Relaxed structures: amorphous As26Ge18S56

A learned potential made each cell by melting and quenching, and DFT then relaxed it at 0 K.

A cell of the glass, with its volume free (As26Ge18S56), relaxed in r2SCAN+rVV10:
100
Lattice="14.0679 0 0 0 14.0679 0 0 0 14.0679" pbc="T T T"
Ge 3.667 7.008 0.309
S 13.483 9.58 0.338
S 7.364 4.516 0.55
S 10.604 6.253 0.798
S 11.019 11.989 0.81
S 5.927 7.835 0.951
As 4.873 13.965 1.051
As 10.388 9.84 1.505
S 8.613 1.41 1.793
S 3.351 1.114 2.205
S 3.258 5.874 2.235
S 13.446 0.135 2.296
Ge 0.199 9.943 2.385
Ge 7.582 5.538 2.538
As 9.511 7.192 2.522
S 1.965 11.309 2.48
S 12.349 3.996 2.692
As 8.676 12.591 2.676
Ge 11.955 12.624 2.716
As 6.785 2.364 2.784
As 0.357 3.097 2.926
S 8.682 10.342 2.959
S 0.771 8.021 3.333
As 5.143 5.827 3.392
S 4.336 9.309 3.647
S 12.718 10.788 3.754
S 8.051 3.817 3.917
S 10.326 13.295 4.087
As 11.348 2.657 4.225
Ge 4.079 0.677 4.306
As 13.418 1.236 4.321
As 10.594 6.211 4.408
As 6.927 12.717 4.427
S 0.923 4.65 4.483
As 1.579 12.256 4.533
Ge 2.384 8.855 4.625
S 4.755 4.053 4.758
S 3.804 12.584 4.821
As 6.447 1.018 4.882
As 5.198 7.746 5.049
Ge 2.651 3.775 5.549
S 8.727 6.61 5.581
S 2.59 1.544 5.743
S 3.194 7.29 6
S 1.598 10.466 5.957
S 10.565 9.642 6.064
S 12.2 3.55 6.171
As 8.442 8.818 6.191
As 7.998 11.951 6.518
S 8.608 2.809 6.931
S 11.296 0.375 7.216
Ge 10.754 2.541 7.55
S 2.163 4.529 7.593
S 6.32 5.539 7.618
As 6.077 12.925 7.678
Ge 9.564 13.27 8.007
As 4.678 10.997 8.247
Ge 10.477 9.708 8.28
Ge 7.989 4.319 8.455
S 8.51 8.674 8.502
S 12.351 8.703 8.939
As 3.428 3.302 9.001
As 3.187 12.882 8.959
S 9.85 5.402 9.085
S 10.528 11.695 9.314
S 8.361 0.548 9.403
S 13.072 4.368 9.438
S 0.414 1.013 9.585
As 5.176 5.121 9.562
S 6.375 11.769 9.631
As 10.983 3.555 9.816
S 6.738 3.606 10.204
S 1.672 11.804 10.252
Ge 0.26 2.98 10.661
S 2.261 3.981 10.841
As 4.95 13.448 10.772
S 11.523 0.362 10.904
S 0.506 8.602 11.219
As 12.353 9.073 11.187
Ge 1.068 13.708 11.21
Ge 9.364 0.516 11.382
S 11.584 7.023 11.777
S 8.066 6.753 11.959
S 2.936 0.571 12.15
S 4.715 11.815 12.286
S 8.977 2.441 12.447
S 13.512 2.737 12.741
S 4.585 5.818 12.691
S 8.374 13.221 12.86
S 13.837 13.201 12.928
As 12.314 0.826 12.978
Ge 9.859 7.438 13.131
Ge 1.007 8.317 13.397
Ge 6.569 6.319 13.554
S 9.307 9.549 13.596
As 3.181 12.873 13.579
S 5.608 1.503 13.704
Ge 7.808 1.117 13.814
S 1.377 6.229 13.903
S 3.022 9.13 13.908

A cell of the glass, with its volume free (As26Ge18S56), relaxed in r2SCAN+rVV10:
100
Lattice="14.0239 0 0 0 14.0239 0 0 0 14.0239" pbc="T T T"
Ge 12.637 2.376 0.045
S 4.057 1.95 0.278
S 7.382 0.786 0.383
S 4.405 5.704 0.373
As 9.541 11.253 0.494
S 12.047 7.217 0.724
As 6.336 12.797 0.701
S 5.43 9.656 0.921
As 8.708 8.917 1.003
As 6.243 4.616 1.052
S 1.23 9.11 1.144
Ge 1.392 12.391 1.338
S 13.266 11.685 1.422
S 1.418 0.56 1.668
As 11.891 13.427 1.847
Ge 13.782 7.725 2.068
As 5.116 2.583 2.188
S 13.035 2.816 2.192
As 8.058 12.085 2.341
As 6.992 9.801 2.616
S 6.58 6.141 2.717
S 3.181 3.57 2.839
S 0.927 5.98 2.847
As 2.829 9.374 2.805
S 2.769 11.648 2.938
As 13.646 0.808 3.001
As 11.14 10.049 3.384
S 12.591 8.36 3.843
S 9.374 4.179 3.854
Ge 7.347 5.001 4.43
S 8.659 0.792 4.537
S 9.564 9.097 4.696
Ge 1.662 6.898 4.767
S 1.73 9.122 4.777
Ge 3.87 4.177 4.864
S 11.696 11.602 4.988
S 0.989 2.672 5.156
S 5.959 3.4 5.193
S 3.787 6.383 5.186
As 12.572 5.405 5.318
S 11.779 1.809 5.408
Ge 9.67 2.58 5.387
S 5.559 13.735 5.377
S 7.923 11.697 5.813
S 7.63 6.551 5.986
Ge 9.958 10.797 6.181
As 7.646 13.871 6.348
S 2.623 3.031 6.369
S 0.354 6.227 6.448
As 13.214 3.287 6.464
S 2.479 13.387 6.908
S 11.301 6.202 7.054
Ge 9.188 5.511 7.19
S 8.918 3.275 7.372
Ge 4.593 13.762 7.365
S 13.527 13.887 7.506
S 10.344 13.441 7.917
As 11.889 1.066 8.474
S 5.14 1.599 8.484
As 10.139 9.737 8.482
S 5.52 12.318 8.828
Ge 1.337 13.853 8.791
S 8.631 6.383 9.149
S 3.645 5.437 9.182
S 1.435 8.321 9.252
S 8.346 10.744 9.319
As 13.342 7.667 9.642
As 12.029 11.065 9.618
S 1.872 1.77 9.747
S 13.377 4.234 9.778
Ge 9.247 12.764 9.768
Ge 5.977 0.144 9.972
S 6.593 3.872 10.106
S 1.743 12.064 10.053
S 8.144 0.573 10.402
As 9.871 5.013 10.427
Ge 2.763 7.03 10.481
S 12.43 0.743 10.687
Ge 13.991 2.339 10.786
As 4.492 4.222 10.908
S 10.831 12.141 11.199
Ge 13.784 5.863 11.25
As 12.454 9.301 11.349
S 4.394 8.118 11.55
S 10.475 6.775 11.727
S 4.895 0.016 11.906
As 7.921 4.271 11.898
As 0.586 12.2 12.029
S 1.735 6.025 12.196
S 0.4 9.96 12.184
Ge 5.182 6.172 12.333
S 7.381 6.426 12.351
S 0.538 2.601 12.927
As 7.679 11.762 12.91
As 5.891 1.75 12.999
Ge 12.089 5.811 12.987
As 6.946 9.39 13.295
S 11.077 3.848 13.404
S 2.412 12.082 13.391
S 11.635 0.403 13.859

A cell of the glass, with its volume free (As26Ge18S56), relaxed in r2SCAN+rVV10:
100
Lattice="13.9769 0 0 0 13.9769 0 0 0 13.9769" pbc="T T T"
As 7.602 6.381 0.129
As 8.816 11.289 0.107
As 2.875 3.167 0.152
As 3.417 12.505 0.291
S 6.455 0.986 0.433
S 10.544 1.15 0.533
S 6.824 11.307 1.235
Ge 10.547 3.252 1.366
S 3.106 8.422 1.432
Ge 5.558 13.159 1.4
S 2.285 0.132 1.476
As 13.908 13.776 1.538
S 10.338 12.083 1.57
Ge 2.62 6.29 1.869
As 4.259 3.191 2.309
S 13.815 11.666 2.252
S 8.67 3.419 2.512
As 10.299 7.267 2.479
S 8.728 8.929 2.495
S 12.354 3.645 2.616
S 12.034 8.74 2.596
S 4.389 5.358 2.846
Ge 10.466 10.288 2.888
S 0.696 6.146 3.036
Ge 8.423 1.107 3.057
S 5.192 13.681 3.497
S 2.556 2.621 3.621
Ge 2.906 0.291 3.945
S 2.588 10.863 3.92
S 10.554 0.652 3.983
As 0.76 12.175 4.269
Ge 11.762 2.435 4.41
As 9.485 6.482 4.75
As 12.163 12.536 4.902
S 10.513 11.054 5.012
S 13.771 1.753 5.109
Ge 1.289 6.773 5.087
S 3.38 7.524 5.152
S 7.392 1.093 5.362
S 6.976 4.655 5.454
As 5.769 2.722 5.559
Ge 2.332 9.453 5.59
As 11.62 5.672 5.727
S 0.239 8.66 5.718
S 9.107 8.362 5.892
S 10.713 3.597 5.983
S 0.873 5.027 6.454
S 11.832 13.128 7.042
Ge 13.324 0.803 7.077
S 4.206 4.855 7.333
S 7.662 5.108 7.335
S 3.188 10.595 7.31
As 4.594 0.41 7.396
S 5.664 8.218 7.449
As 8.32 1.544 7.454
S 1.269 13.787 7.649
As 2.479 1.733 7.705
Ge 10.191 8.102 7.819
S 11.308 6.177 7.916
As 6.001 2.39 8.04
Ge 2.243 5.46 8.169
Ge 5.842 6.138 8.195
S 11.494 9.864 8.182
S 8.356 13.436 8.315
S 12.791 2.306 8.62
Ge 3.847 8.878 8.569
S 2.001 7.596 8.74
S 4.717 12.976 9.183
S 8.646 8.499 9.408
Ge 6.773 13.428 9.885
S 1.628 4.45 10.054
As 0.635 9.923 10.084
As 2.229 2.265 10.158
As 13.887 1.202 10.274
S 5.858 6.115 10.411
As 11.374 10.109 10.482
S 13.082 11.573 10.506
S 4.3 9.594 10.636
Ge 7.985 6.849 10.737
S 9.207 4.994 10.837
As 12.969 8.162 10.769
S 6.749 1.478 10.855
S 7.486 11.92 11.35
S 10.629 13.413 11.458
As 3.129 8.033 11.832
S 12.916 2.475 11.906
S 3.743 13.564 12.319
As 1.426 9.755 12.46
Ge 5.257 1.254 12.552
S 4.59 3.367 12.59
S 8.245 7.947 12.656
As 8.642 13.404 12.656
Ge 11.92 0.684 12.802
As 8.557 4.287 12.886
S 13.613 8.442 12.944
S 13.519 13.174 13.396
S 5.387 6.258 13.579
S 10.617 4.767 13.732
As 4.696 8.405 13.748
S 2.044 5.232 13.951

A cell of the glass, with its volume free (As26Ge18S56), relaxed in r2SCAN+rVV10:
100
Lattice="13.9592 0 0 0 13.9592 0 0 0 13.9592" pbc="T T T"
S 4.413 9.614 0.003
S 3.292 6.047 0.122
As 1.2 0.526 0.18
As 4.699 1.661 0.525
As 11.841 1.997 0.545
Ge 5.254 7.402 0.531
S 10.312 0.445 1.185
S 0.919 4.133 1.323
S 5.852 0.025 1.613
As 0.415 10.653 1.622
S 7.603 10.506 1.746
S 8.448 6.695 1.897
As 2.608 5.572 2.154
S 11.027 8.883 2.22
S 1.476 7.546 2.368
S 11.525 3.106 2.475
S 2.518 10.897 2.498
S 13.671 12.664 2.475
S 6.057 4.031 2.614
Ge 8.81 8.814 2.588
S 5.072 7.585 2.926
Ge 13.484 4.032 3.024
S 2.654 0.695 3.164
Ge 6.697 6.116 3.188
Ge 4.748 0.059 3.546
Ge 1.673 12.666 3.509
S 12.481 5.938 3.636
Ge 0.285 7.167 4.189
Ge 11.535 9.423 4.33
S 4.996 11.906 4.251
S 8.266 13.443 4.43
S 8.799 3.073 4.458
S 11.336 11.629 4.577
S 0.575 2.976 4.691
As 5.145 3.539 4.659
S 13.637 9.177 4.948
As 8.258 9.31 4.943
S 11.669 0.951 5.007
S 5.622 1.38 5.113
S 7.414 6.032 5.344
Ge 9.213 11.6 5.254
Ge 9.473 1.144 5.364
S 10.128 8.375 5.729
S 1.554 12.408 5.731
S 1.457 6.258 5.858
S 3.191 9.362 5.921
As 7.301 3.889 5.953
Ge 3.6 11.529 5.97
As 5.143 8.144 6.241
Ge 0.24 4.43 6.353
S 11.999 4.8 6.614
As 11.862 1.336 7.23
S 1.51 1.456 7.491
S 9.199 11.699 7.496
S 9.619 1.268 7.585
S 4.255 6.601 7.731
S 4.611 12.468 7.729
As 11.333 11.067 7.754
S 6.175 9.29 7.921
As 12.75 13.145 8.048
As 1.569 3.496 8.268
S 9.693 5.162 8.813
As 11.894 4.59 8.872
S 12.971 6.613 9.094
Ge 4.605 8.269 9.143
S 2.725 9.486 9.375
As 2.58 0.758 9.518
S 7.353 2.515 9.505
Ge 3.679 11.458 9.518
S 1.827 12.657 9.958
S 11.853 13.539 10.075
As 11.119 11.368 10.227
S 13.053 10.216 10.292
Ge 8.807 3.922 10.47
S 0.895 1.838 10.616
As 5.645 2.059 10.889
S 5.433 11.485 10.909
S 5.272 7.582 11.109
S 4.7 4.114 11.17
Ge 13.104 6.642 11.3
S 10.409 2.745 11.497
S 7.951 5.409 11.875
S 13.425 4.598 12.122
S 0.733 7.988 12.121
Ge 5.588 9.578 12.131
S 11.103 6.933 12.263
S 7.845 9.326 12.265
As 13.264 9.692 12.492
As 1.972 2.315 12.564
As 3.365 0.28 12.871
As 6.095 4.586 12.919
S 13.851 13.117 12.896
S 7.952 12.968 12.966
As 6.745 2.169 13.121
As 10.195 13.404 13.119
As 1.137 11.258 13.21
As 10.193 3.595 13.576
As 11.981 5.386 13.72
Ge 8.448 10.913 13.683
S 10.652 11.264 13.784

A cell of the glass, with its volume free (As26Ge18S56), relaxed in r2SCAN+rVV10:
100
Lattice="14.0039 0 0 0 14.0039 0 0 0 14.0039" pbc="T T T"
As 2.124 7.439 0.126
As 11.693 12.542 0.459
As 11.692 4.746 0.625
S 3.93 8.767 0.552
S 4.427 5.16 0.73
As 10.475 6.922 0.771
S 7.221 7.632 0.768
Ge 8.674 0.377 0.871
S 11.995 10.31 0.923
As 0.272 10.382 0.882
As 0.841 13.697 1.023
S 9.705 2.233 1.506
Ge 5.159 7.137 1.486
As 8.347 5.802 1.556
S 9.723 12.611 1.725
Ge 6.03 12.327 1.761
S 6.71 0.431 1.935
S 3.81 12.405 2.023
S 12.872 13.482 2.122
S 3.441 2.3 2.294
As 0.685 5.32 2.253
S 1.514 7.44 2.319
Ge 3.082 4.548 2.427
S 11.69 7.344 2.67
S 0.007 2.372 2.966
S 6.891 10.927 3.245
S 5.416 7.053 3.709
S 10.871 4.173 3.931
Ge 2.018 1.899 3.956
Ge 3.654 12.666 4.244
S 9.968 10.374 4.319
Ge 12.962 3.675 4.443
Ge 10.626 8.235 4.411
S 0.261 5.489 4.483
As 3.749 5.803 4.517
S 1.746 13.751 4.591
S 8.748 7.079 4.922
Ge 6.965 12.194 5.057
S 5.341 13.74 5.185
S 4.707 3.84 5.279
S 3.345 10.703 5.286
S 8.776 13.446 5.361
As 2.59 3.336 5.892
S 12.242 8.549 5.934
S 12.618 12.459 5.863
As 10.351 3.336 6.012
Ge 11.379 10.634 6.023
S 12.47 2.59 6.319
S 6.903 10.617 6.654
Ge 9.025 6.42 7.028
Ge 4.709 10.646 7.056
S 10.806 5.158 7.339
S 7.187 1.639 7.537
As 3.152 1.672 7.626
S 7.068 5.442 7.601
As 8.434 13.705 7.605
S 4.063 8.625 7.734
S 10.448 0.677 7.965
S 0.942 1.429 7.993
As 11.975 12.931 8.037
S 10.589 11.132 8.068
S 9.363 8.196 8.372
S 4.361 12.337 8.529
As 3.616 3.937 8.633
As 5.51 8.299 9.445
As 7.836 5.416 9.749
As 7.096 1.729 9.803
S 12.932 7.306 9.826
S 12.538 3.485 9.916
Ge 0.589 2.528 9.952
S 1.868 4.362 9.974
Ge 10.739 7.679 10.069
S 8.613 3.329 10.212
S 4.32 6.548 10.204
Ge 5.16 3.205 10.408
S 7.591 11.473 10.385
Ge 5.174 11.613 10.493
As 3.32 0.6 10.877
Ge 12.498 5.431 11.049
As 11.505 0.904 11.058
S 4.57 9.572 11.089
S 11.118 12.693 11.119
As 0.81 0.505 11.344
As 5.917 5.378 11.322
S 10.328 5.867 11.315
S 10.312 9.453 11.398
As 8.067 9.402 11.555
Ge 9.072 12.43 12.083
S 4.24 12.896 12.053
S 4.14 2.257 12.159
S 8.221 0.409 12.683
S 13.336 5.198 13.11
S 12.189 1.431 13.19
S 0.634 8.874 13.246
S 0.513 12.122 13.43
As 0.441 1.665 13.486
As 9.93 3.297 13.499
S 8.096 4.638 13.64
As 8.497 10.602 13.741
S 6.314 11.195 13.853

A cell of the glass, with its volume free (As26Ge18S56), relaxed in r2SCAN+rVV10:
100
Lattice="14.0967 0 0 0 14.0967 0 0 0 14.0967" pbc="T T T"
As 1.77 11.27 0.012
S 7.021 2.703 0.058
Ge 4.071 13.738 0.496
As 10.528 3.036 0.774
S 13.756 11.079 0.856
S 1.627 8.25 0.972
S 1.976 13.258 1.103
Ge 1.717 6.035 1.283
As 13.529 8.879 1.299
As 11.066 6.707 1.628
S 3.919 6.017 1.714
S 13.625 2.19 1.928
As 8.717 6.048 1.93
As 10.471 9.133 1.883
S 7.938 12.027 2.02
S 5.18 0.575 2.187
S 6.648 8.647 2.176
S 4.365 11.227 2.87
S 2.609 2.84 2.998
S 0.36 5.615 2.986
Ge 6.508 10.648 3.065
As 8.552 8.063 3.228
S 8.563 1.373 3.313
Ge 3.928 4.605 3.419
S 5.955 3.703 3.507
As 0.488 3.427 3.569
Ge 4.777 13.189 3.84
Ge 8.369 13.316 3.817
As 9.103 4.509 4.078
As 13.943 8.846 4.062
S 13.514 13.227 4.203
S 11.243 5.171 4.43
As 1.475 10.743 4.411
S 12.022 9.855 4.573
S 10.261 12.427 4.61
As 11.604 0.145 4.877
S 2.976 13.703 5.031
S 3.653 5.858 5.264
S 6.888 10.705 5.272
As 9.158 2.043 5.413
As 6.639 12.932 5.496
Ge 6.413 4.076 5.679
S 7.984 5.671 5.672
S 2.721 9.439 5.839
As 3.728 1.596 5.884
As 0.264 12.186 6.026
S 1.64 2.301 6.379
S 7.182 2.177 6.541
Ge 11.671 5.076 6.602
As 12.751 10.384 6.643
S 4.507 4.672 6.71
S 12.784 6.998 6.888
S 11.767 0.127 7.119
S 13.086 3.481 7.256
As 3.673 10.871 7.324
Ge 11.278 12.101 7.653
S 4.167 1.194 8.112
S 10.065 4.571 8.098
S 5.053 9.202 8.095
S 9.142 11.657 8.215
Ge 2.06 1.758 8.508
S 1.84 10.75 8.696
S 10.358 8.328 8.868
Ge 11.942 3.88 9.143
Ge 12.353 7.374 9.057
S 0.753 0.175 9.41
S 11.993 12.203 9.798
S 1.496 3.386 9.962
S 13.696 8.888 10.008
As 6.297 6.86 10.174
S 4.235 12.757 10.21
S 4.226 5.941 10.26
Ge 5.384 9.17 10.314
S 12.667 5.59 10.383
As 9.848 11.691 10.37
S 11.917 2.129 10.471
Ge 0.048 1.84 10.722
Ge 2.711 11.195 10.693
S 5.877 3.098 10.784
As 10.08 9.181 10.911
S 6.957 10.564 11.162
S 3.551 9.332 11.588
As 12.439 9.684 11.687
S 7.235 14.024 11.723
Ge 5.764 12.355 11.759
S 1.089 11.938 12.024
As 4.969 4.777 12.07
S 6.668 6.29 12.344
Ge 6.002 1.651 12.461
S 0.29 1.34 12.878
S 3.893 1.206 13.008
As 8.953 2.963 12.984
As 12.914 7.698 13.073
As 10.556 7.127 13.321
S 11.996 4.205 13.543
S 10.165 1.183 13.687
S 1.491 4.621 13.65
S 5.003 11.854 13.797
S 9.634 9.163 13.871
Ge 13.911 3.196 14.049
